Relaxed crystal structures

AuInSe2 (I-42m), relaxed in r2SCAN:
{"group": "I-42m", "cell": {"a": 5.867, "c": 13.45}, "sites": [["Au", "4e", 0, 0, 0.1081], ["In", "4d", 0, 0.5, 0.25], ["Se", "8i", 0.2097, 0.2097, 0.3711]]}

AuInSe2 (I-42d), relaxed in r2SCAN:
{"group": "I-42d", "cell": {"a": 6.067, "c": 12.02}, "sites": [["Au", "4a", 0, 0, 0], ["In", "4b", 0, 0, 0.5], ["Se", "8d", 0.2481, 0.25, 0.125]]}

Ag2In2TeSe3 (C2), relaxed in r2SCAN:
{"group": "C2", "cell": {"a": 13.567, "b": 6.209, "c": 6.276, "beta": 116.82}, "sites": [["Ag", "4c", 0.1322, 0, 0.8678], ["In", "4c", 0.1276, 0.5194, 0.3855], ["Te", "2a", 0, 0.2546, 0], ["Se", "2b", 0, 0.7581, 0.5], ["Se", "4c", 0.2506, 0.265, 0.7406]]}
